Relaxed point defects in Ag2CuSbS4 (Pmn21)

Each is one defect in a periodic cell, named by the atoms that it adds and removes. Nearby atoms may have rearranged, and its site needn't be the most stable one. Unless it was free, the lattice is the bulk crystal's, which may come from another functional.

One S vacancy (Ag12Cu6S23Sb6, charge -2), loosely relaxed in r2SCAN:
47
Lattice="0 7.0933 -6.6022 7.6484 0 -6.6022 -7.6484 -7.0933 -6.6022" pbc="T T T"
S 0.031 0.969 -17.53
Sb 0.038 -1.23 -16.596
Ag 1.934 2.318 -16.465
S 0.037 -1.092 -14.182
S -3.81 -1.006 -14.199
S 1.837 2.231 -13.95
S -1.718 2.296 -13.894
Cu 0.038 0.98 -13.255
Cu 0 -6.03 -13.237
Sb 3.881 1.14 -13.202
Sb -3.804 1.184 -13.241
Ag 5.442 4.919 -13.225
Ag -1.934 -2.338 -13.131
Ag 2.061 -2.263 -13.146
Ag 2.545 4.484 -12.973
S 0.005 0.811 -10.98
S -3.746 1 -10.854
S 3.821 0.962 -10.808
S -3.78 -6.046 -10.7
S 5.588 4.807 -10.672
S -5.561 -2.42 -10.617
S 1.866 -2.37 -10.624
S -1.87 -2.346 -10.633
S 2.144 4.665 -10.566
Cu -3.755 -1.167 -10.122
Cu 3.734 -1.213 -10.116
Ag 1.755 2.262 -9.96
Ag -1.681 2.288 -9.904
Cu 3.819 6.048 -9.881
Ag -5.799 -4.848 -9.768
Ag -1.768 -4.715 -9.816
Ag 5.688 2.424 -9.787
Sb -0.005 -1.154 -9.575
S -3.679 -0.975 -7.79
S 3.539 -0.886 -7.79
S 1.84 2.447 -7.454
S -1.87 2.465 -7.409
S -0.121 6.049 -7.447
S -5.869 -4.752 -7.265
S 5.868 2.323 -7.278
Sb 3.786 1.214 -6.55
Cu 0.001 1.859 -6.458
Ag 1.848 4.836 -6.514
Ag -2.465 -2.538 -6.425
S -0.093 1.151 -4.386
S -2.064 -2.425 -4.01
Sb 0.009 -1.147 -3.365

One Ag vacancy (Ag11Cu6S24Sb6, charge -1), loosely relaxed in r2SCAN:
47
Lattice="0 7.0933 -6.6022 7.6484 0 -6.6022 -7.6484 -7.0933 -6.6022" pbc="T T T"
S 0.141 1.018 -17.532
Sb 0.024 -1.113 -16.55
S -3.832 -0.969 -14.278
S -0.031 -1.031 -14.155
S 1.865 2.332 -14.035
S -1.814 2.306 -13.902
Cu 0.079 1.106 -13.285
Cu 0.038 -5.979 -13.216
Sb -3.816 1.158 -13.171
Sb 3.78 1.179 -13.24
Ag 5.627 4.766 -13.156
Ag -2.02 -2.324 -13.118
Ag 1.919 -2.269 -13.064
S -0.022 1.004 -10.972
S -3.761 -6.055 -10.831
S 3.888 1.033 -10.839
S -3.933 1.051 -10.821
S -5.663 -2.374 -10.597
S 1.975 -2.421 -10.566
S -1.969 -2.322 -10.583
S 1.986 4.732 -10.609
S 5.67 4.775 -10.622
Cu -3.838 -1.075 -9.999
Cu 3.757 -1.106 -10.006
Cu 3.805 5.998 -9.988
Sb 0.058 -1.161 -9.942
Ag -5.755 -4.828 -9.801
Ag -1.719 -4.779 -9.835
Ag -1.937 2.297 -9.849
Ag 1.899 2.269 -9.811
Ag 5.855 2.368 -9.821
S -3.836 -0.978 -7.672
S 3.798 -0.973 -7.677
S -0.01 -1.03 -7.545
S -0.03 6.091 -7.539
S -5.786 -4.74 -7.306
S -1.842 2.321 -7.315
S 5.837 2.324 -7.292
S 1.838 2.35 -7.293
Cu -0.005 1.097 -6.683
Sb 3.831 1.16 -6.616
Ag 1.931 -2.38 -6.546
Ag -2.013 -2.331 -6.544
Ag 1.934 4.82 -6.51
S 0.005 0.964 -4.371
S -2.012 -2.33 -4.007
Sb -0.008 -1.175 -3.326

One Cu vacancy (Ag12Cu5S24Sb6, charge -1), loosely relaxed in r2SCAN:
47
Lattice="0 7.0933 -6.6022 7.6484 0 -6.6022 -7.6484 -7.0933 -6.6022" pbc="T T T"
S 0.001 0.912 -17.614
Sb 0.01 -1.136 -16.488
Ag 1.828 2.221 -16.425
S -3.853 -0.937 -14.273
S -0.029 -1.085 -14.09
S -1.773 2.311 -13.907
S 1.844 2.344 -13.9
Cu 0.043 1.058 -13.268
Sb -3.82 1.212 -13.247
Sb 3.829 1.169 -13.215
Ag -2.097 -2.341 -13.127
Ag 1.998 -2.298 -13.091
Ag 5.728 4.832 -13.141
S 0 0.968 -10.961
S -3.8 -6.056 -10.847
S -3.772 1.046 -10.849
S 3.86 1.009 -10.832
S -5.681 -2.364 -10.606
S 1.98 -2.383 -10.57
S -1.993 -2.342 -10.591
S 1.992 4.721 -10.615
S 5.671 4.776 -10.606
Cu -3.864 -1.094 -10.025
Cu 3.8 -1.114 -9.965
Cu 3.803 6.001 -9.984
Sb -0.003 -1.169 -9.914
Ag -5.776 -4.821 -9.792
Ag -1.748 -4.791 -9.842
Ag 1.888 2.277 -9.798
Ag 5.825 2.349 -9.791
Ag -1.813 2.357 -9.803
S 3.818 -0.967 -7.658
S -3.827 -0.945 -7.701
S -0.006 6.15 -7.56
S -0.042 -1.033 -7.527
S -5.734 -4.694 -7.302
S 1.802 2.333 -7.289
S -1.834 2.356 -7.279
S 5.758 2.352 -7.29
Cu -0.019 1.085 -6.651
Ag -2.051 -2.346 -6.559
Sb 3.833 1.203 -6.635
Ag 1.942 -2.282 -6.523
Ag 1.885 4.803 -6.535
S -0.017 0.95 -4.353
S -1.994 -2.338 -4.032
Sb 0.004 -1.188 -3.286

One interstitial S atom (Ag12Cu6S25Sb6, charge -2), loosely relaxed in r2SCAN:
49
Lattice="0 7.0933 -6.6022 7.6484 0 -6.6022 -7.6484 -7.0933 -6.6022" pbc="T T T"
S -0.088 0.58 -17.734
Ag 1.354 2.135 -16.522
Sb -0.134 -1.466 -16.408
S -3.694 -1.107 -14.286
S 2.3 2.694 -14.285
Cu 0.136 2.221 -13.854
S -1.762 -4.667 -13.839
S 0.078 -0.593 -13.649
Cu -0.013 -6.072 -13.41
Ag 5.624 4.47 -13.38
Sb -3.765 1.039 -13.221
Sb 3.714 1.067 -13.144
Ag 1.799 -2.556 -12.906
Ag -1.753 -2.208 -12.919
S 0.981 0.303 -11.999
S 0.066 2.073 -11.458
S 5.552 4.575 -10.866
S -3.738 -6.061 -10.839
S -3.983 0.928 -10.833
S -5.709 -2.451 -10.708
S 3.974 0.905 -10.719
S 2.104 4.808 -10.485
S 1.781 -2.46 -10.362
S -1.966 -2.325 -10.419
Ag -1.547 -4.77 -10.078
Cu 3.68 -1.245 -10.005
Cu 3.987 6.01 -9.99
Ag -5.727 -4.815 -9.853
Cu -3.916 -1.174 -9.923
Ag -1.866 1.809 -9.818
Ag 2.074 2.291 -9.779
Ag 5.85 2.347 -9.74
Sb -0.094 -0.949 -9.608
S 3.914 -0.934 -7.699
S -2.08 -4.611 -7.601
S -4.05 -1.075 -7.619
S -0.042 5.954 -7.576
S -5.787 -4.894 -7.328
S -1.797 2 -7.319
S 1.781 2.195 -7.283
S -0.075 -1.384 -7.198
Cu 0.027 0.837 -6.57
Sb 3.878 1.172 -6.619
Ag 1.98 4.737 -6.607
Ag -2.273 -2.348 -6.358
Ag 2.148 -2.19 -6.354
S 0 0.905 -4.266
S -2.076 -2.509 -3.861
Sb -0.034 -1.286 -3.349

One interstitial Cu atom (Ag12Cu7S24Sb6, charge +1), loosely relaxed in r2SCAN:
49
Lattice="0 7.0933 -6.6022 7.6484 0 -6.6022 -7.6484 -7.0933 -6.6022" pbc="T T T"
Cu 1.673 1.377 -18.176
S -0.344 0.843 -17.675
Sb -0.043 -1.245 -16.513
Ag 2.438 2.812 -16.093
S -3.861 -1.01 -14.326
S -0.038 -1.058 -14.129
S -1.662 2.36 -13.942
S 1.91 2.32 -13.779
Cu -0.045 -6.002 -13.47
Sb -3.648 1.147 -13.373
Cu 0.076 1.04 -13.264
Ag -2.051 -2.315 -13.173
Ag 2 -2.243 -13.244
Sb 3.9 1.116 -13.166
Ag 5.67 4.746 -13.115
S -0.105 1.004 -10.965
S -3.885 0.998 -10.927
S -3.846 -6.07 -10.81
S 3.864 1.009 -10.792
S -2.002 -2.306 -10.658
S 1.979 -2.216 -10.722
S -5.676 -2.399 -10.593
S 1.976 4.668 -10.6
S 5.618 4.684 -10.599
Cu -3.862 -1.126 -10.012
Cu 3.779 5.964 -10.018
Sb -0.035 -1.129 -9.915
Cu 3.831 -1.1 -9.932
Ag -5.85 -4.837 -9.789
Ag -1.933 -4.668 -9.817
Ag 1.832 2.211 -9.827
Ag -1.936 2.331 -9.765
Ag 5.871 2.289 -9.833
S -3.762 -0.969 -7.715
S 3.861 -0.996 -7.646
S -0.005 6.02 -7.57
S 0.015 -1.054 -7.537
S -1.784 2.309 -7.279
S 1.868 2.324 -7.322
S 5.8 2.359 -7.321
S -5.751 -4.749 -7.218
Cu 0.053 1.072 -6.695
Sb 3.83 1.148 -6.6
Ag -1.982 -2.322 -6.531
Ag 1.993 -2.265 -6.49
Ag 1.931 4.754 -6.503
S -0.006 0.915 -4.393
S -2.023 -2.367 -4.025
Sb -0.004 -1.22 -3.352

One interstitial Sb atom (Ag12Cu6S24Sb7, charge +3), loosely relaxed in r2SCAN:
49
Lattice="0 7.0933 -6.6022 7.6484 0 -6.6022 -7.6484 -7.0933 -6.6022" pbc="T T T"
S -0.023 0.914 -17.589
Sb 0.019 -1.299 -16.541
Ag 1.856 2.276 -16.434
S -3.937 -0.948 -14.31
S -0.106 -1.013 -14.147
S -1.806 2.322 -13.914
S 1.839 2.33 -13.939
Cu -0.014 -6.064 -13.452
Cu 0.037 1.102 -13.28
Ag -2.197 -2.313 -13.238
Ag 1.99 -1.999 -13.167
Sb -3.76 1.137 -13.185
Sb 3.839 1.184 -13.218
Ag 5.62 4.755 -13.125
Sb 0.012 -3.759 -12.189
S -0.017 1.046 -10.99
S -3.686 -6.079 -10.837
S 3.804 1.006 -10.842
S -3.769 1.068 -10.802
S 2.024 -2.297 -10.604
S -2.008 -2.22 -10.612
S 1.986 4.698 -10.611
S 5.621 4.762 -10.598
S -5.61 -2.445 -10.547
Cu -3.936 -1.017 -9.963
Ag 5.794 2.348 -10.03
Cu 3.752 5.976 -10.029
Ag -5.704 -4.919 -9.903
Cu 3.895 -1.067 -9.93
Sb 0.014 -1.013 -9.853
Ag -1.77 -4.643 -9.819
Ag 1.871 2.278 -9.785
Ag -1.797 2.376 -9.761
S -3.732 -0.96 -7.674
S 3.811 -1.024 -7.67
S -0.01 -1.022 -7.495
S 5.748 2.296 -7.454
S -0.012 5.984 -7.531
S -5.755 -4.743 -7.388
S -1.818 2.339 -7.273
S 1.81 2.342 -7.294
Cu 0.001 1.098 -6.66
Sb 3.736 1.102 -6.608
Ag -1.954 -2.359 -6.51
Ag 1.916 -2.344 -6.514
Ag 1.967 4.757 -6.447
S 0.01 0.953 -4.365
S -1.963 -2.349 -4.014
Sb 0.018 -1.183 -3.328

One interstitial Sb atom (Ag12Cu6S24Sb7, charge +1), loosely relaxed in r2SCAN:
49
Lattice="0 7.0933 -6.6022 7.6484 0 -6.6022 -7.6484 -7.0933 -6.6022" pbc="T T T"
S -0.19 1.051 -17.491
Sb -0.032 -1.122 -16.545
Ag 1.587 2.362 -16.327
S -0.173 -1.042 -14.153
S -2.132 1.769 -13.872
S 1.701 2.353 -13.831
Ag 5.719 4.825 -13.29
Sb -3.87 -0.132 -13.182
Cu -0.06 1.051 -13.185
Sb 3.767 1.292 -13.214
Cu 0.062 -5.992 -13.147
Ag -2.049 -2.483 -13.059
Ag 1.83 -1.776 -12.957
S -0.074 1.046 -10.921
S 3.826 1.088 -10.831
S 1.891 4.674 -10.778
S 5.802 4.681 -10.806
S 1.883 -2.269 -10.553
S -5.613 -2.234 -10.581
S -2.122 -2.241 -10.574
S -3.824 1.461 -10.448
Cu 3.838 5.82 -10.356
Cu 3.753 -1.024 -9.966
Cu -3.895 -0.838 -9.983
Sb -0.112 -1.073 -9.882
Ag 1.843 2.316 -9.804
Ag 5.813 2.342 -9.826
Ag -5.538 -4.653 -9.724
Ag -1.676 2.586 -9.714
Ag -2.074 -4.581 -9.638
S 3.791 5.216 -8.161
S 3.833 -0.98 -7.7
S -3.883 -0.872 -7.687
S 0.088 -0.944 -7.524
S 0.061 6.117 -7.522
S -5.56 -5.222 -7.262
S 5.889 2.235 -7.325
S 1.813 2.259 -7.322
S -1.817 2.363 -7.212
Ag 1.989 -2.322 -6.64
Sb 3.842 1.148 -6.628
Cu -0.022 1.125 -6.547
Ag 1.87 4.651 -6.474
Ag -1.914 -1.669 -6.363
Sb -3.808 -4.093 -5.801
S 3.88 0.926 -4.252
S 0.133 1.12 -4.277
S -1.937 -2.143 -3.964
Sb 0.119 -1.048 -3.306

One interstitial Sb atom (Ag12Cu6S24Sb7, charge +2, atomic moments summing to 0.8 μB), loosely relaxed in r2SCAN:
49
Lattice="0 7.0933 -6.6022 7.6484 0 -6.6022 -7.6484 -7.0933 -6.6022" pbc="T T T"
Sb 0.024 -1.163 -16.621
Ag 2.034 2.19 -16.334
S -3.967 -1.029 -14.294
S -0.282 -0.949 -14.19
S -1.812 2.331 -13.886
S 1.842 2.34 -13.906
Cu -0.022 -6.102 -13.513
Ag -2.233 -2.442 -13.271
Sb -3.73 1.062 -13.184
Cu 0.031 1.103 -13.229
Sb 3.894 1.232 -13.227
Ag 1.852 -1.331 -13.048
Ag 5.616 4.798 -13.038
Sb 0.239 -3.665 -12.449
S 0.005 -5.68 -11.075
S 3.838 1.04 -10.851
S -0.032 1.064 -10.943
S -3.738 0.978 -10.804
S 1.981 -2.247 -10.658
S -2.02 -2.251 -10.644
S 1.961 4.66 -10.607
S 5.658 4.672 -10.553
S -5.622 -2.495 -10.463
Cu 3.869 -1.049 -9.972
Ag 5.866 2.283 -9.989
Cu 3.792 5.853 -9.994
Ag -5.657 -4.951 -9.941
Cu -3.926 -1.099 -9.935
Sb -0.054 -1.064 -9.892
Ag -2.008 -4.696 -9.755
Ag 1.886 2.253 -9.772
Ag -1.86 2.396 -9.758
S 3.801 -1.082 -7.71
S -3.71 -0.922 -7.663
S -0.017 -1.025 -7.518
S 5.716 2.223 -7.47
S 0 5.93 -7.5
S -5.718 -4.832 -7.429
S 1.842 2.299 -7.283
S -1.769 2.386 -7.273
Cu 0.002 1.09 -6.66
Sb 3.758 1.026 -6.628
Ag -1.954 -2.356 -6.527
Ag 1.917 -2.327 -6.504
Ag 1.964 4.704 -6.345
S 0.037 0.906 -4.369
S 3.949 0.871 -4.257
S -1.993 -2.338 -4.028
Sb 0.004 -1.224 -3.303

S in place of one Cu atom (Ag12Cu5S25Sb6, charge +1), loosely relaxed in r2SCAN:
48
Lattice="0 7.0933 -6.6022 7.6484 0 -6.6022 -7.6484 -7.0933 -6.6022" pbc="T T T"
Sb 0.012 -1.184 -16.557
Ag 2.16 2.503 -16.33
S -3.954 -0.986 -14.288
S -0.063 -1.134 -14.153
S -1.716 2.252 -13.906
S 1.847 2.289 -13.893
Cu 0.069 0.969 -13.267
Sb -3.732 1.128 -13.253
Sb 3.857 1.144 -13.225
Ag -2.119 -2.271 -13.146
Ag 1.983 -2.133 -13.099
Ag 5.749 4.717 -13.098
S -0.018 -5.34 -12.688
S -0.054 0.992 -10.975
S -3.855 0.999 -10.865
S -0.02 -5.638 -10.778
S 3.871 1.017 -10.845
S -2.016 -2.25 -10.662
S -5.66 -2.417 -10.621
S 2.008 -2.256 -10.636
S 1.987 4.648 -10.65
S 5.668 4.707 -10.593
Cu -3.9 -1.098 -9.995
Cu 3.876 -1.095 -9.967
Cu 3.779 5.883 -9.971
Ag -5.683 -4.906 -9.88
Sb -0.008 -1.134 -9.915
Ag 5.888 2.269 -9.873
Ag 1.857 2.23 -9.848
Ag -1.91 2.311 -9.81
Ag -2.169 -4.557 -9.737
S 3.888 -1.067 -7.688
S -3.772 -0.967 -7.707
S -0.001 6.011 -7.58
S -0.027 -1.121 -7.533
S -5.444 -4.502 -7.45
S 5.496 2.447 -7.409
S 1.719 2.222 -7.34
S -1.816 2.307 -7.311
Ag -2.024 -2.391 -6.551
Cu -0.076 0.978 -6.642
Sb 3.686 1.054 -6.647
Ag 1.983 -2.313 -6.549
Ag 1.824 4.62 -6.53
S 0.035 0.896 -4.349
S 3.934 0.9 -4.271
S -1.994 -2.381 -4.053
Sb 0.01 -1.272 -3.312

S in place of one Sb atom (Ag12Cu6S25Sb5, charge +1), loosely relaxed in r2SCAN:
48
Lattice="0 7.0933 -6.6022 7.6484 0 -6.6022 -7.6484 -7.0933 -6.6022" pbc="T T T"
S 0.041 0.975 -17.557
Sb 0.048 -1.164 -16.51
Ag 1.899 2.306 -16.333
S -3.792 -1.022 -14.243
S 0.019 -1.091 -14.111
S -1.811 2.289 -13.865
S 1.809 2.345 -13.795
Cu 0.012 -5.966 -13.28
Cu 0.017 1.043 -13.269
Sb -3.841 1.14 -13.232
Sb 3.803 1.145 -13.189
Ag 5.604 4.785 -13.152
Ag 1.892 -2.352 -12.961
Ag -1.942 -2.322 -13.022
S -3.703 -6.043 -10.815
S -0.098 0.779 -10.833
S 3.898 0.973 -10.802
S -3.791 1.071 -10.809
S 2.003 4.734 -10.676
S -5.606 -2.377 -10.595
S 5.701 4.777 -10.613
S 2 -2.465 -10.546
S -1.849 -2.128 -10.505
Cu 3.737 -1.214 -10.143
Cu -3.828 -1.052 -9.966
Cu 3.819 5.998 -9.957
Ag -5.757 -4.873 -9.857
S -0.127 -1.034 -9.933
Ag -1.744 -4.63 -9.823
Ag 1.974 2.276 -9.81
Ag -1.832 2.376 -9.792
Ag 5.893 2.368 -9.811
S -0.148 -1 -7.76
S 3.803 -0.962 -7.713
S -3.897 -0.988 -7.636
S -0.034 6.082 -7.558
S -5.807 -4.759 -7.339
S -1.859 2.326 -7.268
S 1.831 2.343 -7.299
S 5.804 2.349 -7.278
Cu 0.017 1.018 -6.779
Ag -2.047 -2.329 -6.582
Ag 1.827 -2.115 -6.599
Sb 3.826 1.152 -6.605
Ag 1.911 4.819 -6.512
S -0.006 0.953 -4.444
S -1.939 -2.346 -4.056
Sb 0.038 -1.156 -3.337

Ag in place of one S atom (Ag13Cu6S23Sb6, charge +1), relaxed in r2SCAN:
48
Lattice="0 7.0933 -6.6022 7.6484 0 -6.6022 -7.6484 -7.0933 -6.6022" pbc="T T T"
Sb 0.013 -1.004 -16.598
Ag 2.335 2.637 -16.211
S -3.956 -1.015 -14.256
S -0.046 -1.029 -14.19
Cu 0.063 -5.928 -14.003
S -1.855 2.256 -13.887
S 1.848 2.349 -13.816
S -1.829 -4.749 -13.711
Cu 0.037 1.06 -13.294
Ag -2.012 -2.219 -13.206
Ag 1.924 -2.153 -13.176
Sb -3.871 1.118 -13.199
Sb 3.863 1.174 -13.159
Ag 5.614 4.812 -12.931
Ag -1.052 -6.145 -11.559
S -0.064 1.007 -10.968
S -3.958 0.974 -10.808
S 4.024 1.053 -10.781
S 1.967 -2.274 -10.686
S -2.03 -2.236 -10.695
S 2.001 4.592 -10.599
S -5.725 -2.413 -10.535
S 5.766 4.615 -10.457
Cu 3.816 -1.094 -10.03
Cu -3.922 -1.135 -9.931
Sb -0.024 -1.13 -9.915
Cu 3.836 5.779 -9.917
Ag -5.786 -4.884 -9.768
Ag 1.947 2.109 -9.836
Ag -1.962 2.248 -9.774
Ag -2.536 -4.413 -9.658
Ag 6.213 2.246 -9.637
S 3.873 -1.017 -7.706
S -3.784 -0.944 -7.655
S -0.054 6.028 -7.564
S -0.062 -1.104 -7.526
S -5.792 -4.652 -7.258
S 1.762 2.318 -7.326
S -1.83 2.36 -7.275
Cu -0.034 1.041 -6.727
Sb 3.721 1.105 -6.665
Ag -2.086 -2.405 -6.516
Ag 1.967 -2.227 -6.495
Ag 1.846 4.747 -6.423
S 0.105 0.844 -4.411
S 3.944 0.829 -4.248
S -2.009 -2.405 -4.008
Sb 0.019 -1.306 -3.358

Ag in place of one S atom (Ag13Cu6S23Sb6, charge -1), loosely relaxed in r2SCAN:
48
Lattice="0 7.0933 -6.6022 7.6484 0 -6.6022 -7.6484 -7.0933 -6.6022" pbc="T T T"
Ag 1.197 0.878 -18.268
Sb 0.014 -0.982 -16.593
Ag 2.34 2.699 -16.185
S -3.961 -0.762 -14.263
S -0.097 -1.069 -14.187
Cu -0.054 -5.982 -14.013
S 1.876 2.213 -13.77
S -1.876 -4.719 -13.743
Ag -2.188 -2.191 -13.266
Ag 1.855 -2.236 -13.155
Cu -0.024 0.98 -13.232
Sb -3.49 1.427 -13.203
Sb 3.906 1.109 -13.12
Ag 5.552 4.797 -13.014
Ag -5.649 -2.108 -12.911
S -0.134 1.017 -10.95
S -2.077 -2.245 -10.729
S 3.951 1.06 -10.722
S 1.96 -2.233 -10.645
S -4.077 0.845 -10.632
S 2.005 4.643 -10.622
S 5.729 4.716 -10.531
S -5.772 -2.512 -10.446
Ag -2.417 -4.589 -9.865
Sb -0.086 -1.145 -9.903
Cu 3.827 -1.088 -9.94
Cu 3.841 5.852 -9.901
Cu -3.927 -1.262 -9.8
Ag -2.097 2.212 -9.772
Ag 1.86 2.182 -9.801
Ag 6.061 2.325 -9.672
Ag -6.152 -4.932 -9.621
S -1.255 -4.569 -7.729
S 3.796 -0.95 -7.635
S -0.08 5.973 -7.588
S -3.757 -1.075 -7.5
S 0.022 -0.948 -7.522
S -1.829 2.378 -7.266
S 1.801 2.463 -7.286
S -5.904 -4.725 -7.153
Cu 0.011 1.181 -6.736
Ag 1.921 -2.388 -6.572
Sb 3.734 1.195 -6.584
Ag -1.885 -2.467 -6.539
S -0.054 0.811 -4.443
S 3.72 0.896 -4.198
S -2.074 -2.443 -4.018
Sb -0.025 -1.334 -3.38

Ag in place of one S atom (Ag13Cu6S23Sb6, charge -3), loosely relaxed in r2SCAN:
48
Lattice="0 7.0933 -6.6022 7.6484 0 -6.6022 -7.6484 -7.0933 -6.6022" pbc="T T T"
S -0.059 0.811 -17.635
Sb -0.006 -1.341 -16.561
S -3.906 -0.865 -14.197
S -0.747 2.631 -14.177
S 0.098 -1.201 -14.111
Ag 1.606 2.511 -13.996
Cu -0.098 -6.069 -13.333
Sb 3.812 1.258 -13.278
Sb -3.691 1.395 -13.251
Ag -2.021 -2.161 -13.123
Cu -0.348 0.708 -13.116
Ag 5.661 4.749 -13.147
Ag 2.137 -2.415 -13.025
S -0.094 0.868 -10.911
S 3.918 1.055 -10.872
S -3.765 -6.04 -10.753
S -3.918 0.969 -10.827
S -2.263 -2.361 -10.655
S -5.577 -2.45 -10.618
S 2.311 4.57 -10.639
S 5.508 4.748 -10.627
S 2.153 -2.316 -10.482
Ag 1.739 -4.696 -10.282
Ag -1.722 -4.698 -9.875
Sb -0.095 -1.343 -9.885
Cu -3.939 -1.071 -9.866
Cu 3.843 -0.958 -9.895
Ag 1.851 2.185 -9.875
Cu 3.803 6.08 -9.855
Ag -1.932 2.29 -9.848
Ag 5.901 2.379 -9.842
Ag -5.801 -4.843 -9.727
S -3.756 -0.983 -7.587
S 3.858 -0.888 -7.624
S -0.075 6.019 -7.639
S -0.024 -0.842 -7.506
S -1.774 2.341 -7.31
S 1.836 2.418 -7.339
S 5.801 2.388 -7.287
S -5.922 -4.816 -7.23
Cu 0.055 1.231 -6.559
Sb 3.813 1.267 -6.563
Ag -1.863 -2.405 -6.497
Ag 1.874 4.891 -6.504
Ag 1.892 -1.903 -6.343
S 0.012 0.906 -4.299
S -2.332 -2.459 -4.052
Sb -0.029 -1.433 -3.481

Ag in place of one Sb atom (Ag13Cu6S24Sb5, charge -4), relaxed in r2SCAN:
48
Lattice="0 7.0933 -6.6022 7.6484 0 -6.6022 -7.6484 -7.0933 -6.6022" pbc="T T T"
S 0.003 1.012 -17.53
Ag 1.953 2.46 -16.557
Sb 0.004 -1.148 -16.52
S -3.762 -1.073 -14.208
S 0.075 -0.927 -14.131
S -1.367 -4.647 -14.045
S 1.857 2.435 -14.024
Cu 0.079 1.198 -13.29
Ag 5.492 4.747 -13.321
Cu 0.108 -6.108 -13.207
Sb -3.712 1.122 -13.215
Sb 3.74 1.132 -13.219
Ag -1.856 -2.397 -13.078
Ag 2.062 -2.282 -13.056
S -0.013 0.997 -11.072
S -3.812 0.927 -10.836
S 3.85 1.109 -10.789
S -5.695 -2.4 -10.655
S 5.667 4.827 -10.733
S -1.997 -2.354 -10.64
S 2.071 -2.282 -10.62
S 2.096 4.654 -10.554
Cu -3.831 -1.252 -10.081
Ag -2.012 -4.677 -9.891
Cu 3.684 -0.966 -9.857
Ag -1.76 2.298 -9.907
Ag 5.788 2.454 -9.86
Cu 3.827 5.939 -9.912
Ag -5.71 -4.793 -9.799
Ag -0.074 -1.089 -9.796
Ag 1.694 2.21 -9.817
S -3.761 -0.985 -7.749
S 3.757 -0.736 -7.57
S -0.011 6.003 -7.532
S -1.796 -4.687 -7.358
S -0.029 -1.12 -7.377
S 1.539 2.176 -7.352
S -5.737 -4.847 -7.272
S -1.898 2.276 -7.301
Sb 3.88 1.51 -6.603
Ag 1.917 4.576 -6.642
Ag 1.962 -2.276 -6.508
Cu -0.173 0.925 -6.499
Ag -1.944 -2.311 -6.384
S -0.01 0.933 -4.229
S 3.809 0.938 -4.173
S -2.183 -2.274 -3.856
Sb -0.004 -1.287 -3.34

Ag in place of one Sb atom (Ag13Cu6S24Sb5, charge -2, atomic moments summing to 1.6 μB), loosely relaxed in r2SCAN:
48
Lattice="0 7.0933 -6.6022 7.6484 0 -6.6022 -7.6484 -7.0933 -6.6022" pbc="T T T"
S 0.013 0.998 -17.526
Sb -0.004 -1.157 -16.516
Ag 1.969 2.404 -16.472
S -3.833 -0.993 -14.278
S -0.001 -0.997 -14.131
S 1.861 2.334 -13.961
Cu 0.003 -5.992 -13.235
Sb -3.824 1.143 -13.204
Sb 3.803 1.088 -13.229
Cu 0.017 1.157 -13.234
Ag 5.609 4.701 -13.174
Ag -1.969 -2.298 -13.074
Ag 1.981 -2.24 -13.047
S -0.042 1.033 -11.019
S -3.749 -6.056 -10.815
S -3.8 0.957 -10.835
S 3.855 1.077 -10.821
S -5.681 -2.368 -10.624
S 2.104 -2.354 -10.613
S -2.026 -2.331 -10.625
S 2.054 4.724 -10.561
S 5.644 4.764 -10.634
Cu -3.827 -1.195 -10.024
Cu 3.826 6.025 -9.969
Ag 0.037 -1.175 -9.896
Cu 3.761 -1.033 -9.943
Ag 1.753 2.267 -9.884
Ag -1.773 2.36 -9.881
Ag -5.746 -4.813 -9.792
Ag -1.79 -4.63 -9.843
Ag 5.838 2.357 -9.808
S -3.788 -1.044 -7.707
S 3.778 -0.995 -7.65
S -0.054 6.078 -7.538
S 0.002 -1.068 -7.441
S -5.82 -4.752 -7.29
S -1.87 -4.759 -7.326
S -1.844 2.263 -7.324
S 1.824 2.315 -7.326
S 5.81 2.335 -7.292
Cu 0.011 1.025 -6.658
Sb 3.816 1.148 -6.605
Ag 1.836 -2.369 -6.477
Ag -1.885 -2.309 -6.476
Ag 1.903 4.771 -6.547
S 0.015 0.996 -4.337
S -2.048 -2.263 -3.962
Sb 0.015 -1.191 -3.344

Ag in place of one Sb atom (Ag13Cu6S24Sb5, charge -3, atomic moments summing to 0.8 μB), loosely relaxed in r2SCAN:
48
Lattice="0 7.0933 -6.6022 7.6484 0 -6.6022 -7.6484 -7.0933 -6.6022" pbc="T T T"
S 0.013 1.026 -17.548
Sb 0.003 -1.15 -16.563
Ag 1.948 2.474 -16.528
S -3.803 -1.011 -14.286
S 0.028 -0.964 -14.177
S 1.897 2.379 -14.005
Cu 0.034 -5.991 -13.251
Cu 0.062 1.206 -13.292
Sb -3.795 1.127 -13.204
Sb 3.79 1.09 -13.217
Ag 5.581 4.694 -13.242
Ag -1.898 -2.252 -13.071
Ag 1.977 -2.209 -13.087
S -0.032 0.961 -11.096
S -3.76 -6.085 -10.814
S -3.818 0.964 -10.842
S 3.852 1.123 -10.797
S 2.096 -2.289 -10.662
S 5.645 4.768 -10.678
S -5.657 -2.363 -10.645
S -1.984 -2.31 -10.631
S 2.053 4.665 -10.49
Cu -3.807 -1.195 -10.05
Cu 3.825 5.99 -9.983
Ag -1.86 -4.618 -9.872
Cu 3.747 -0.978 -9.945
Ag -1.704 2.316 -9.91
Ag -5.755 -4.798 -9.799
Ag 0.025 -1.122 -9.775
Ag 1.665 2.154 -9.803
Ag 5.854 2.382 -9.798
S -3.751 -1.012 -7.733
S 3.737 -0.984 -7.633
S -0.042 6.075 -7.517
S -5.776 -4.761 -7.293
S -1.865 -4.755 -7.349
S -0.055 -1.142 -7.338
S -1.85 2.255 -7.335
S 1.808 2.279 -7.274
S 5.812 2.344 -7.277
Cu -0.042 0.994 -6.681
Sb 3.828 1.141 -6.605
Ag 1.935 4.762 -6.579
Ag -1.969 -2.368 -6.393
Ag 1.833 -2.367 -6.399
S 0.015 0.983 -4.295
S -2.083 -2.28 -3.874
Sb 0.012 -1.208 -3.331
